Relaxed surfaces of SbP4 (C2/m)

Miller indices refer to the conventional cell with roughly a = 12.9 Å, b = 6.5 Å, c = 22.1 Å, beta = 106.4°. A slab's termination, or an adsorbate's site, needn't be the most stable one. Unless it was free, the lattice is the bulk crystal's, which may come from another functional.

A (100) slab (64 P and 16 Sb atoms), relaxed in r2SCAN+rVV10 with the first 34 atoms held:
80
Lattice="6.5192 0 0 0 22.0133 0 0 0 28.3361" pbc="T T F"
P 0 12.52 11.429
P 3.26 12.502 11.415
P 0 0.477 11.866
P 3.26 0.532 11.969
P 1.629 15.427 12.209
P 4.89 15.427 12.209
P 1.59 1.88 12.47
P 4.929 1.88 12.47
P 0 16.858 12.596
P 3.26 16.856 12.59
Sb 1.41 8.104 13.317
Sb 5.109 8.104 13.317
P 1.635 19.769 13.409
P 4.884 19.769 13.409
P 0 21.203 13.758
P 3.26 21.21 13.816
Sb 1.766 5.199 14.168
Sb 4.754 5.199 14.168
P 3.26 11.202 14.52
P 0 11.209 14.579
P 1.635 12.642 14.927
P 4.884 12.642 14.927
Sb 1.41 2.294 15.019
Sb 5.109 2.294 15.019
P 0 15.554 15.74
P 3.26 15.555 15.746
P 1.59 8.518 15.867
P 4.929 8.518 15.867
P 1.629 16.985 16.128
P 4.89 16.985 16.128
P 3.26 9.866 16.367
P 0 9.921 16.47
P 0 19.892 16.907
P 3.26 19.91 16.921
Sb 1.881 5.596 7.647
Sb 4.638 5.596 7.647
P 0 9.445 8.326
P 3.26 9.43 8.39
P 1.628 10.874 8.741
P 4.892 10.874 8.741
P 0 13.824 9.582
P 3.26 13.821 9.577
P 1.671 6.79 9.854
P 4.848 6.79 9.854
P 1.631 15.243 9.961
P 4.888 15.243 9.961
P 0 8.179 10.195
P 3.26 8.241 10.31
P 3.26 18.166 10.746
P 0 18.183 10.761
P 1.619 11.084 10.998
P 4.9 11.084 10.998
Sb 1.641 4.41 11.172
Sb 4.878 4.41 11.172
P 1.639 19.589 11.158
P 4.88 19.589 11.158
Sb 1.626 6.164 17.21
Sb 4.893 6.164 17.21
P 1.639 12.824 17.18
P 4.88 12.824 17.18
P 1.62 21.333 17.329
P 4.899 21.333 17.329
P 0 14.23 17.58
P 3.26 14.247 17.595
P 3.26 2.23 18.116
P 0 2.256 18.221
P 1.631 17.169 18.376
P 4.888 17.169 18.376
P 1.657 3.647 18.603
P 4.863 3.647 18.603
P 0 18.587 18.76
P 3.26 18.59 18.764
P 1.63 21.526 19.601
P 4.889 21.526 19.601
P 3.26 0.948 19.979
P 0 0.925 20.051
Sb 1.422 7.185 20.068
Sb 5.098 7.185 20.068
Sb 1.799 4.532 21.038
Sb 4.72 4.532 21.038

A (001) slab (32 P and 8 Sb atoms), relaxed in r2SCAN+rVV10 with the first 18 atoms held:
40
Lattice="6.5192 0 0 3.2596 6.416 0 0 0 32.7381" pbc="T T F"
P 6.519 4.397 12.815
P 3.26 4.456 12.825
P 1.641 1.451 13.662
P 4.879 1.451 13.662
P 4.884 3.675 14.101
P 8.155 3.675 14.101
P 3.26 0.66 14.928
P 6.519 0.678 14.915
P 3.26 2.1 16.685
P 6.519 2.105 16.685
P 4.89 5.54 17.517
P 8.148 5.54 17.517
P 1.629 1.346 17.958
P 4.89 1.346 17.958
P 3.26 4.786 18.79
P 6.519 4.78 18.79
P 3.26 6.226 20.547
P 6.519 6.208 20.56
Sb 1.481 0.224 7.439
Sb 5.038 0.224 7.439
Sb 1.653 3.216 7.523
Sb 4.866 3.216 7.523
P 4.901 3.893 9.951
P 8.137 3.893 9.951
Sb 1.672 0.053 10.254
Sb 4.847 0.053 10.254
P 3.26 2.929 11.083
P 6.519 2.873 11.087
P 4.884 3.228 21.352
P 8.154 3.228 21.352
P 4.877 5.435 21.819
P 8.162 5.435 21.819
P 3.26 2.418 22.615
P 6.519 2.481 22.619
P 3.26 3.709 24.441
P 6.519 3.853 24.405
Sb 1.333 0.416 25.411
Sb 5.186 0.416 25.411
P 1.58 2.964 25.635
P 4.939 2.964 25.635

A (201) slab (128 P and 32 Sb atoms), relaxed in r2SCAN+rVV10 with the first 76 atoms held:
160
Lattice="6.5192 0 0 0 49.0734 0 0 0 25.3644" pbc="T T F"
P 1.59 6.872 10.719
P 4.929 6.872 10.719
P 1.67 31.409 10.719
P 4.85 31.409 10.719
P 3.26 8.303 10.865
P 0 8.382 10.95
P 1.641 11.367 10.914
P 4.879 11.367 10.914
P 0 32.84 10.865
P 3.26 32.918 10.95
P 1.619 35.904 10.914
P 4.9 35.904 10.914
P 0 12.839 10.951
P 3.26 12.86 10.959
P 1.63 15.87 10.982
P 4.889 15.87 10.982
P 0 17.349 10.992
P 3.26 17.352 10.997
P 3.26 21.85 11.027
P 0 37.397 10.959
P 3.26 37.376 10.951
P 1.629 40.406 10.982
P 4.89 40.406 10.982
P 0 41.889 10.997
P 3.26 41.886 10.992
P 0 46.387 11.027
P 1.624 20.375 11.051
P 4.895 20.375 11.051
P 0 21.871 11.082
P 1.635 44.912 11.051
P 4.884 44.912 11.051
P 3.26 46.408 11.082
Sb 1.41 0.635 11.466
Sb 5.109 0.635 11.466
Sb 1.85 25.172 11.466
Sb 4.67 25.172 11.466
Sb 1.63 4.849 12.682
Sb 4.889 4.849 12.682
Sb 1.63 29.385 12.682
Sb 4.889 29.385 12.682
Sb 1.85 9.062 13.899
Sb 4.67 9.062 13.899
Sb 1.41 33.599 13.899
Sb 5.109 33.599 13.899
P 0 12.363 14.282
P 3.26 12.384 14.338
P 1.624 13.859 14.314
P 4.895 13.859 14.314
P 0 36.921 14.338
P 3.26 36.9 14.282
P 1.635 38.396 14.314
P 4.884 38.396 14.314
P 3.26 1.316 14.414
P 0 16.885 14.373
P 3.26 16.882 14.368
P 1.63 18.365 14.382
P 4.889 18.365 14.382
P 0 21.395 14.414
P 3.26 21.374 14.405
P 0 25.852 14.414
P 0 41.419 14.368
P 3.26 41.422 14.373
P 1.629 42.901 14.382
P 4.89 42.901 14.382
P 0 45.911 14.405
P 3.26 45.932 14.414
P 0 1.395 14.5
P 1.641 22.867 14.45
P 4.879 22.867 14.45
P 3.26 25.931 14.5
P 1.619 47.404 14.45
P 4.9 47.404 14.45
P 1.67 2.825 14.645
P 4.85 2.825 14.645
P 1.59 27.362 14.645
P 4.929 27.362 14.645
Sb 1.711 1.403 7.368
Sb 4.809 1.403 7.368
Sb 1.42 5.827 8.342
Sb 5.099 5.827 8.342
Sb 1.87 30.325 8.389
Sb 4.649 30.325 8.389
P 0 33.662 8.743
P 0 9.14 8.813
P 3.26 9.12 8.755
P 1.636 10.61 8.791
P 4.883 10.61 8.791
P 0 13.648 8.844
P 3.26 13.653 8.848
P 3.26 33.684 8.806
P 1.624 35.149 8.785
P 4.895 35.149 8.785
P 0 38.191 8.839
P 3.26 38.189 8.836
P 0 47.159 8.801
P 1.628 15.122 8.857
P 4.891 15.122 8.857
P 0 18.161 8.888
P 3.26 18.18 8.898
P 1.621 19.644 8.923
P 4.898 19.644 8.923
P 3.26 22.687 8.934
P 1.63 39.661 8.854
P 4.889 39.661 8.854
P 0 42.702 8.881
P 3.26 42.684 8.872
P 1.638 44.164 8.92
P 4.881 44.164 8.92
P 3.26 47.202 8.893
P 0 22.74 9.012
P 1.657 24.179 9.063
P 4.862 24.179 9.063
P 1.602 48.644 9.145
P 4.917 48.644 9.145
Sb 1.716 3.129 9.777
Sb 4.803 3.129 9.777
Sb 1.457 27.784 10.174
Sb 5.062 27.784 10.174
Sb 1.457 6.45 15.191
Sb 5.062 6.45 15.191
Sb 1.716 31.105 15.588
Sb 4.803 31.105 15.588
P 1.602 34.664 16.219
P 4.917 34.664 16.219
P 1.657 10.055 16.302
P 4.862 10.055 16.302
P 0 11.494 16.353
P 3.26 11.547 16.431
P 1.621 14.59 16.442
P 4.898 14.59 16.442
P 1.638 39.144 16.444
P 4.881 39.144 16.444
P 0 16.073 16.476
P 3.26 16.054 16.467
P 1.628 19.112 16.507
P 4.891 19.112 16.507
P 0 20.586 16.521
P 3.26 20.581 16.517
P 3.26 36.106 16.472
P 0 40.605 16.483
P 3.26 40.623 16.492
P 1.63 43.647 16.511
P 4.889 43.647 16.511
P 0 45.117 16.526
P 3.26 45.119 16.528
P 0 0.572 16.621
P 3.26 0.55 16.558
P 1.636 23.625 16.573
P 4.883 23.625 16.573
P 0 25.095 16.551
P 3.26 25.115 16.609
P 0 36.148 16.563
P 1.624 48.158 16.579
P 4.895 48.158 16.579
Sb 1.87 3.909 16.975
Sb 4.649 3.909 16.975
Sb 1.42 28.407 17.022
Sb 5.099 28.407 17.022
Sb 1.711 32.832 17.996
Sb 4.809 32.832 17.996

A (111) slab (64 P and 16 Sb atoms), relaxed in r2SCAN+rVV10 with the first 31 atoms held:
80
Lattice="7.1965 0 0 -2.3484 22.8379 0 0 0 24.7759" pbc="T T F"
P 0.604 7.101 10.417
P 1.938 10.354 10.483
P 5.744 11.087 10.89
P -0.142 14.321 10.949
P 2.743 1.357 11.204
P 3.921 4.525 11.199
P 3.643 15.067 11.337
P 4.909 18.261 11.294
Sb 2.572 21.169 11.394
P 0.551 5.263 11.633
P 1.877 8.504 11.676
P 5.677 9.236 12.082
P -0.169 12.474 12.15
Sb 5.112 1.253 12.242
P 3.603 13.211 12.534
P 4.907 16.485 12.598
Sb -1.703 20.673 12.631
P 1.232 2.024 12.663
P 2.536 5.298 12.727
Sb 1.027 17.256 13.019
P 6.308 6.035 13.111
P 0.462 9.272 13.179
P 4.262 10.005 13.585
P 5.588 13.246 13.628
P 2.496 3.442 13.924
Sb 1.219 20.177 13.867
P 1.23 0.248 13.967
P 2.219 13.984 14.063
P 3.396 17.152 14.057
P 6.281 4.188 14.312
P 0.395 7.422 14.371
P 3.986 5.37 6.633
P 4.351 7.485 6.838
P 0.502 18.062 7.114
P -0.245 15.904 7.21
P 2.539 11.444 7.449
Sb 4.091 19.374 7.457
Sb 3.378 0.182 7.575
P 2.337 8.097 7.626
Sb 3.82 22.265 7.72
P 1.729 15.271 8.034
P 0.568 12.132 8.124
P 5.28 6.015 8.236
P 4.289 2.444 8.427
P -0.757 19.239 8.499
P 3.237 9.867 8.8
P 5.394 16.256 8.756
P 2.05 6.335 8.942
Sb 2.219 17.662 9.112
P 0.023 10.389 9.375
P 1.462 13.684 9.563
Sb 6.379 1.558 9.703
P 2.722 3.082 9.823
P 5.137 14.325 9.806
P 3.978 6.416 10.037
P -0.652 17.664 10.028
Sb -0.07 21.924 10.024
P 4.265 8.212 14.899
P 5.437 11.412 14.88
Sb 4.11 19.88 15.073
P 6.745 0.836 15.23
P 3.444 15.343 15.338
P 0.992 4.12 15.439
Sb -0.224 16.445 15.445
Sb 1.001 22.776 15.37
P 1.882 12.364 15.456
P 6.246 8.172 15.894
P 4.932 4.628 15.962
P 3.944 12.198 16.332
P 4.303 22.007 16.617
P 0.382 2.376 16.654
P 1.867 15.673 16.828
P 3.66 8.826 16.94
Sb -1.246 18.729 16.948
P 1.035 13.634 17.026
P 5.831 6.404 17.16
P 5.556 3.009 17.285
Sb -0.506 21.512 17.45
P 3.491 10.702 17.824
P 4.103 7.219 18.217

A (110) slab (128 P and 32 Sb atoms), relaxed in r2SCAN+rVV10 with the first 62 atoms held:
160
Lattice="14.393 0 0 1.8953 21.3655 0 0 0 25.8578" pbc="T T F"
P 4.262 11.284 10.78
P 11.459 11.284 10.78
Sb 6.946 17.84 10.896
Sb 14.143 17.84 10.896
P 2.536 6.512 11.138
P 9.732 6.512 11.138
P 3.532 16.907 11.12
P 10.728 16.907 11.12
P 6.308 7.322 11.324
P 13.505 7.322 11.324
P 5.535 12.959 11.644
P 12.731 12.959 11.644
Sb 6.816 20.801 11.608
Sb 14.012 20.801 11.608
Sb 5.112 2.476 11.69
Sb 12.309 2.476 11.69
P 2.122 13.753 11.847
P 9.318 13.753 11.847
P 1.232 3.329 11.903
P 8.428 3.329 11.903
P 7.592 8.983 12.193
P 14.789 8.983 12.193
P 1.956 17.961 12.245
P 9.152 17.961 12.245
P 4.201 9.794 12.401
P 11.398 9.794 12.401
P 2.496 5.019 12.765
P 9.693 5.019 12.765
P 4.102 14.062 12.906
P 11.299 14.062 12.906
Sb 2.541 20.633 12.929
Sb 9.737 20.633 12.929
P 6.281 5.838 12.952
P 13.477 5.838 12.952
P 7.886 14.882 13.093
P 15.083 14.882 13.093
P 6.181 10.106 13.456
P 13.378 10.106 13.456
P 1.23 1.939 13.613
P 8.427 1.939 13.613
P 2.791 10.917 13.665
P 9.987 10.917 13.665
P 1.064 6.147 14.011
P 8.261 6.147 14.011
P 1.954 16.572 13.955
P 9.151 16.572 13.955
P 4.848 6.941 14.214
P 12.045 6.941 14.214
Sb 5.271 17.424 14.168
Sb 12.467 17.424 14.168
Sb 5.462 20.465 14.25
Sb 12.659 20.465 14.25
P 4.074 12.578 14.534
P 11.271 12.578 14.534
P 6.851 2.994 14.738
P 14.047 2.994 14.738
P 7.847 13.388 14.719
P 15.044 13.388 14.719
Sb 3.437 2.06 14.962
Sb 10.633 2.06 14.962
P 6.121 8.616 15.078
P 13.317 8.616 15.078
P 6.486 15.13 7.135
P 13.866 15.055 7.064
P 4.253 15.615 7.288
P 1.019 10.917 7.423
P 8.199 10.981 7.4
Sb 10.641 0.17 7.488
P 11.841 15.814 7.451
P 4.063 2.446 7.684
P 11.317 2.672 7.694
P 4.669 17.777 7.747
P 2.923 6.503 7.841
P 10.148 6.613 7.854
P 13.414 11.731 7.905
P 6.174 11.763 7.876
Sb 15.339 21.208 7.956
Sb 7.292 17.517 8.086
P 1.026 7.205 8.291
P 8.242 7.313 8.327
P 12.365 17.751 8.331
Sb 15.459 18.296 8.454
P 7.046 13.715 8.729
P 14.326 13.723 8.713
P 2.616 3.49 8.852
P 9.75 3.573 8.922
P 11.061 14.295 8.923
Sb 6.165 2.65 9.04
P 8.977 9.953 9.041
P 3.768 14.251 8.971
Sb 8.336 21.148 9.018
Sb 13.462 2.537 9.132
P 1.803 9.934 9.079
P 10.541 18.255 9.328
P 5.756 10.3 9.479
P 12.962 10.274 9.501
P 3.491 18.366 9.474
P 3.697 5.378 9.604
P 10.907 5.435 9.574
Sb 11.087 20.812 10.011
P 7.792 6.191 10.136
P 12.874 14.517 10.138
P 0.595 6.168 10.154
P 5.617 14.543 10.152
P 2.242 15.293 10.23
P 9.502 15.302 10.211
Sb 4.076 21.084 10.296
P 7.615 10.56 10.632
P 14.816 10.555 10.644
P 2.773 2.337 10.723
P 9.923 2.294 10.689
P 7.609 17.564 15.134
P 2.767 9.34 15.226
P 9.96 9.345 15.213
P 14.853 17.606 15.169
P 0.881 4.598 15.647
P 8.14 4.607 15.628
Sb 8.202 20.181 15.562
P 4.766 5.357 15.705
P 11.902 5.383 15.72
P 2.59 13.709 15.722
P 9.788 13.732 15.704
Sb 15.584 20.454 15.847
P 6.685 14.523 16.254
P 13.869 14.465 16.284
P 6.892 1.534 16.383
P 4.626 9.601 16.379
P 11.814 9.626 16.357
P 14.235 1.645 16.529
Sb 11.313 17.363 16.726
P 1.406 9.947 16.816
P 8.579 9.966 16.779
Sb 4.217 17.251 16.818
Sb 3.942 20.118 16.84
P 6.614 5.649 16.887
P 13.715 5.605 16.935
P 15.025 16.327 16.936
P 7.767 16.41 17.005
P 3.336 6.185 17.128
P 10.449 6.177 17.144
Sb 9.317 1.604 17.404
P 12.411 2.149 17.527
P 2.141 12.587 17.53
P 9.357 12.695 17.567
Sb 3.091 2.383 17.772
Sb 11.332 20.057 17.902
P 4.208 8.137 17.982
P 11.362 8.169 17.953
P 14.628 13.287 18.003
P 7.46 13.397 18.017
P 5.714 2.123 18.111
P 13.459 17.228 18.164
P 6.319 17.454 18.174
P 12.935 4.086 18.406
P 9.364 8.983 18.435
Sb 14.135 19.73 18.37
P 2.184 8.92 18.458
P 6.129 4.285 18.57
P 3.897 4.77 18.723
P 10.91 4.845 18.793

A (201) slab (64 P and 16 Sb atoms), relaxed in r2SCAN+rVV10 with the first 24 atoms held:
80
Lattice="6.5192 0 0 3.2596 24.5367 0 0 0 24.1478" pbc="T T F"
Sb 1.41 7.1 10.249
Sb 5.109 7.1 10.249
Sb 1.63 11.314 11.466
Sb 4.889 11.314 11.466
Sb 4.67 15.527 12.682
Sb 8.369 15.527 12.682
P 3.26 18.849 13.121
P 6.519 18.828 13.066
P 4.895 20.324 13.097
P 8.143 20.324 13.097
P 1.629 0.293 13.166
P 4.89 0.293 13.166
P 3.26 3.323 13.197
P 6.519 3.302 13.188
P 1.619 4.795 13.234
P 4.9 4.795 13.234
P 3.26 7.781 13.198
P 3.26 23.347 13.151
P 6.519 23.35 13.156
P 6.519 7.86 13.283
P 1.67 9.29 13.429
P 4.85 9.29 13.429
Sb 5.025 12.93 14.237
Sb 8.013 12.93 14.237
Sb 5.136 12.173 7.048
Sb 7.902 12.173 7.048
P 3.26 15.631 7.424
P 6.519 15.652 7.509
P 4.885 17.118 7.531
P 8.154 17.118 7.531
P 3.26 20.168 7.649
P 6.519 20.163 7.645
P 3.26 0.13 7.709
P 6.519 0.148 7.716
P 1.638 1.61 7.746
P 4.881 1.61 7.746
P 6.519 4.636 7.678
P 4.891 21.635 7.686
P 8.147 21.635 7.686
P 3.26 4.696 7.756
P 1.599 6.132 7.826
P 4.92 6.132 7.826
Sb 1.824 9.674 8.917
Sb 4.695 9.674 8.917
P 4.936 13.291 9.346
P 8.102 13.291 9.346
P 3.26 14.715 9.485
P 6.519 14.8 9.608
P 4.874 17.828 9.676
P 8.165 17.828 9.676
P 3.26 19.33 9.745
P 6.519 19.296 9.732
P 6.519 3.842 9.779
P 3.26 3.87 9.837
P 4.89 22.381 9.813
P 8.149 22.381 9.813
P 3.26 23.864 9.819
P 6.519 23.863 9.816
P 1.635 2.374 9.865
P 4.884 2.374 9.865
P 4.837 16.567 15.004
P 8.201 16.567 15.004
P 4.898 21.073 15.23
P 8.14 21.073 15.23
P 1.631 1.039 15.294
P 4.889 1.039 15.294
P 3.26 2.513 15.309
P 6.519 2.509 15.306
P 3.26 7.031 15.339
P 6.519 17.987 15.271
P 3.26 18.078 15.336
P 3.26 22.534 15.265
P 6.519 22.553 15.274
P 1.623 5.558 15.359
P 4.896 5.558 15.359
P 6.519 7.047 15.4
Sb 1.841 10.327 15.814
Sb 4.678 10.327 15.814
Sb 4.696 14.713 16.769
Sb 8.342 14.713 16.769

A (221) slab (128 P and 32 Sb atoms), relaxed in r2SCAN+rVV10 with the first 60 atoms held:
160
Lattice="7.1965 0 0 -0.453 43.8443 0 0 0 25.2845" pbc="T T F"
P 3.101 28.387 10.644
P 6.873 6.463 10.672
P 4.83 10.47 10.687
P 2.784 14.468 10.706
P 1 32.392 10.69
P 6.139 36.406 10.71
P 4.136 40.388 10.711
P 0.663 18.504 10.754
Sb 0.354 41.343 10.81
Sb 5.075 0.742 11.237
Sb 1.25 22.664 11.237
Sb 2.146 3.986 11.665
P 1.836 26.825 11.721
P 5.56 4.941 11.764
P 3.557 8.923 11.764
P 1.5 12.936 11.785
P 6.596 16.942 11.831
P -0.284 30.86 11.769
P 4.866 34.859 11.788
P 2.823 38.866 11.803
Sb 5.716 26.008 12.044
P 6.97 8.162 12.069
P 4.891 12.159 12.099
P 2.811 16.153 12.124
P 3.14 30.082 12.06
P 1.066 34.082 12.1
P 6.193 38.081 12.143
P 4.001 42.01 12.198
P 0.665 20.106 12.267
Sb 5.525 23.005 12.525
Sb 2.276 1.144 12.759
P 7.136 4.043 13.018
P 3.347 25.984 13.086
P 1.155 29.913 13.141
P 4.99 7.995 13.16
P 2.91 11.989 13.186
P 0.831 15.987 13.215
P 6.282 33.911 13.185
P 4.208 37.911 13.225
Sb 1.631 41.985 13.241
P 1.205 7.207 13.453
P 6.301 11.212 13.499
P 4.244 15.226 13.52
P 2.241 19.208 13.52
P 4.525 29.127 13.482
P 2.482 33.134 13.497
P 0.435 37.133 13.516
Sb 5.655 20.163 13.62
P 5.512 41.168 13.564
Sb 6.551 1.485 14.047
Sb 2.726 23.407 14.047
P -0.059 5.645 14.53
Sb -0.203 26.65 14.474
P 5.017 9.681 14.579
P 2.971 13.679 14.597
P 0.928 17.686 14.613
P 3.212 27.605 14.574
P 1.209 31.587 14.574
P 6.348 35.601 14.595
P 4.247 39.606 14.641
P 2.609 36.899 6.957
P 6.113 14.729 7.052
P 0.875 10.49 7.235
P 4.343 32.409 7.194
P 6.289 28.341 7.276
P -0.12 24.62 7.353
Sb 5.505 43.299 7.39
P 2.598 6.243 7.542
P 6.355 18.121 7.748
P 1.265 27.809 7.749
P 4.374 35.982 7.712
P 2.676 40.229 7.708
P 3.306 2.786 7.766
P 2.848 9.737 7.825
P 0.835 13.94 7.757
P 6.349 31.701 7.796
P 4.798 5.741 7.868
Sb 5.256 40.514 7.876
Sb 3.739 17.765 8.103
Sb 5.325 26.17 8.471
P 1.826 38.27 8.478
P 5.675 16.177 8.566
P 0.141 11.861 8.737
Sb -0.186 22.225 8.692
P 3.58 33.745 8.66
Sb 3.465 0.346 8.773
Sb 1.306 4.126 8.786
P 0.622 25.966 8.846
P 5.561 29.789 8.804
P 2.051 7.873 8.942
P 4.2 4.089 9.246
P 5.366 7.389 9.258
P 3.352 11.324 9.271
P 1.305 15.393 9.338
P 1.625 29.358 9.279
P 6.757 33.278 9.275
P 4.738 37.37 9.345
P 6.428 19.474 9.49
P 2.614 41.412 9.535
Sb 0.413 0.142 9.702
Sb 4.249 22.317 9.938
P 2.053 25.189 10.227
P 2.736 37.286 10.25
P 5.898 3.267 10.292
P 3.497 7.221 10.432
P 1.44 11.231 10.384
P 6.532 15.28 10.395
P -0.282 29.144 10.403
P 4.834 33.166 10.357
Sb 4.1 19.407 10.591
Sb 3.701 4.742 14.693
P 1.269 8.869 14.89
P 6.361 12.918 14.9
P 4.304 16.928 14.853
P 2.514 34.828 14.928
P 0.434 38.849 14.881
P 1.903 20.882 14.993
P 4.612 30.707 15.035
P 5.295 42.804 15.058
Sb 3.552 1.832 15.346
Sb 0.191 24.007 15.582
P 4.734 26.581 15.749
P 1.373 4.675 15.794
P 6.496 8.756 15.947
P 2.61 30.623 15.939
P 4.449 12.825 16.014
P 2.435 16.76 16.026
P 3.601 20.06 16.038
P 0.591 34.715 16.009
P 5.723 38.635 16.005
P 5.75 16.276 16.342
P 6.726 42.027 16.438
P 0.464 12.288 16.547
Sb 6.495 20.023 16.499
Sb 4.336 23.803 16.512
P 1.787 38.204 16.48
Sb 0.791 1.924 16.592
P 3.767 34.248 16.625
P 2.126 7.972 16.719
P 5.522 29.724 16.807
Sb 2.023 41.823 16.813
Sb 4.061 6.384 17.182
P 3.003 18.408 17.417
Sb 2.092 27.48 17.408
P 1.446 6.028 17.536
P 6.966 10.209 17.528
P 4.953 14.412 17.46
P 4.495 21.363 17.519
P 0.999 36.293 17.488
P 6.083 40.184 17.535
P 4.672 27.764 17.576
P 2.974 32.012 17.573
P 5.203 17.906 17.743
Sb 1.843 24.694 17.895
P 0.271 43.373 17.932
P 6.926 13.658 18.05
P 1.059 39.653 18.009
P 3.005 35.584 18.091
P 1.688 9.42 18.233
P 4.739 31.095 18.327

A (100) slab (128 P and 32 Sb atoms), relaxed in r2SCAN+rVV10:
160
Lattice="13.0384 0 0 0 22.0133 0 0 0 26.635" pbc="T T F"
P -0.001 5.849 7.594
P 3.259 5.814 7.614
P 6.519 5.849 7.594
P 9.778 5.814 7.614
Sb 1.853 21.547 7.629
Sb 8.373 21.547 7.629
Sb 4.666 21.554 7.627
Sb 11.186 21.554 7.627
P 1.641 7.262 7.977
P 4.877 7.261 7.977
P 8.16 7.262 7.977
P 11.396 7.261 7.977
Sb 3.264 19.233 8.345
Sb 9.783 19.233 8.345
P 1.605 3.161 8.417
P 4.913 3.161 8.416
P 8.124 3.161 8.417
P 11.432 3.161 8.416
P 0 10.276 8.727
P 3.26 10.279 8.714
P 6.519 10.276 8.727
P 9.779 10.279 8.714
P 1.631 11.703 9.097
P 4.889 11.703 9.097
P 8.15 11.703 9.097
P 11.408 11.703 9.097
P 3.259 4.345 9.342
P 9.778 4.345 9.342
P -0.001 4.395 9.31
P 6.518 4.395 9.31
P 0 14.73 9.914
P 3.26 14.693 9.897
P 6.52 14.73 9.914
P 9.779 14.693 9.897
Sb 1.489 1.145 10.107
Sb 5.028 1.146 10.107
Sb 8.009 1.145 10.107
Sb 11.547 1.146 10.107
P 1.629 7.536 10.203
P 4.889 7.536 10.203
P 8.148 7.536 10.203
P 11.409 7.536 10.203
P 1.653 16.116 10.359
P 4.868 16.116 10.359
P 8.172 16.116 10.359
P 11.387 16.116 10.359
P 0 8.976 10.571
P 3.259 8.981 10.571
P 6.519 8.976 10.571
P 9.779 8.981 10.571
P 0.001 18.937 11.047
P 6.52 18.937 11.047
P 3.26 19.027 11.207
P 9.779 19.027 11.207
P 1.627 11.933 11.341
P 4.892 11.933 11.341
P 8.147 11.933 11.341
P 11.412 11.933 11.341
P 1.568 20.37 11.602
P 4.952 20.37 11.602
P 8.087 20.37 11.602
P 11.471 20.37 11.602
P 0 13.366 11.723
P 3.26 13.359 11.721
P 6.52 13.366 11.723
P 9.779 13.359 11.721
Sb 1.404 4.673 12.492
Sb 5.116 4.672 12.491
Sb 7.923 4.673 12.492
Sb 11.636 4.672 12.491
P 1.633 16.227 12.616
P 4.887 16.227 12.616
P 8.153 16.227 12.616
P 11.406 16.227 12.616
P 0.001 17.676 12.924
P 6.52 17.676 12.924
P 3.26 17.633 13.069
P 9.779 17.633 13.069
Sb 1.826 1.733 13.315
Sb 4.693 1.733 13.32
Sb 8.346 1.733 13.315
Sb 11.212 1.733 13.32
P 3.259 7.846 13.566
P 9.778 7.846 13.566
P -0.001 7.804 13.711
P 6.519 7.804 13.711
P 1.632 9.253 14.019
P 4.886 9.253 14.019
P 8.151 9.253 14.019
P 11.405 9.253 14.019
Sb 1.403 20.807 14.144
Sb 5.116 20.807 14.143
Sb 7.922 20.807 14.144
Sb 11.635 20.807 14.143
P 0 12.114 14.912
P 3.259 12.121 14.914
P 6.519 12.114 14.912
P 9.778 12.121 14.914
P 1.568 5.109 15.033
P 4.951 5.109 15.033
P 8.087 5.109 15.033
P 11.47 5.109 15.033
P 1.627 13.546 15.294
P 4.892 13.546 15.294
P 8.146 13.546 15.294
P 11.411 13.546 15.294
P 3.259 6.453 15.428
P 9.779 6.453 15.428
P -0.001 6.542 15.588
P 6.519 6.542 15.588
P 0 16.504 16.064
P 3.26 16.499 16.064
P 6.52 16.504 16.064
P 9.779 16.499 16.064
P 1.652 9.363 16.276
P 4.867 9.363 16.276
P 8.171 9.363 16.276
P 11.386 9.363 16.276
P 1.63 17.944 16.432
P 4.89 17.944 16.432
P 8.149 17.944 16.432
P 11.41 17.944 16.432
Sb 1.491 2.32 16.528
Sb 5.03 2.321 16.528
Sb 8.011 2.32 16.528
Sb 11.549 2.321 16.528
P 0 10.749 16.721
P 6.519 10.749 16.721
P 3.259 10.786 16.738
P 9.778 10.786 16.738
P 0.001 21.084 17.325
P 3.26 21.135 17.293
P 6.52 21.084 17.325
P 9.78 21.135 17.293
P 1.631 13.776 17.538
P 4.889 13.777 17.538
P 8.15 13.776 17.538
P 11.408 13.777 17.538
P 0 15.204 17.908
P 3.26 15.201 17.921
P 6.519 15.204 17.908
P 9.779 15.201 17.921
P 1.606 0.305 18.219
P 4.915 0.305 18.218
P 8.126 0.305 18.219
P 11.434 0.305 18.218
Sb 3.256 6.247 18.29
Sb 9.775 6.247 18.29
P 1.642 18.218 18.658
P 4.878 18.218 18.658
P 8.161 18.218 18.658
P 11.398 18.218 18.658
Sb 1.853 3.925 19.008
Sb 4.666 3.932 19.006
Sb 8.372 3.925 19.008
Sb 11.185 3.932 19.006
P 0.001 19.631 19.041
P 6.52 19.631 19.041
P 3.26 19.666 19.021
P 9.78 19.666 19.021
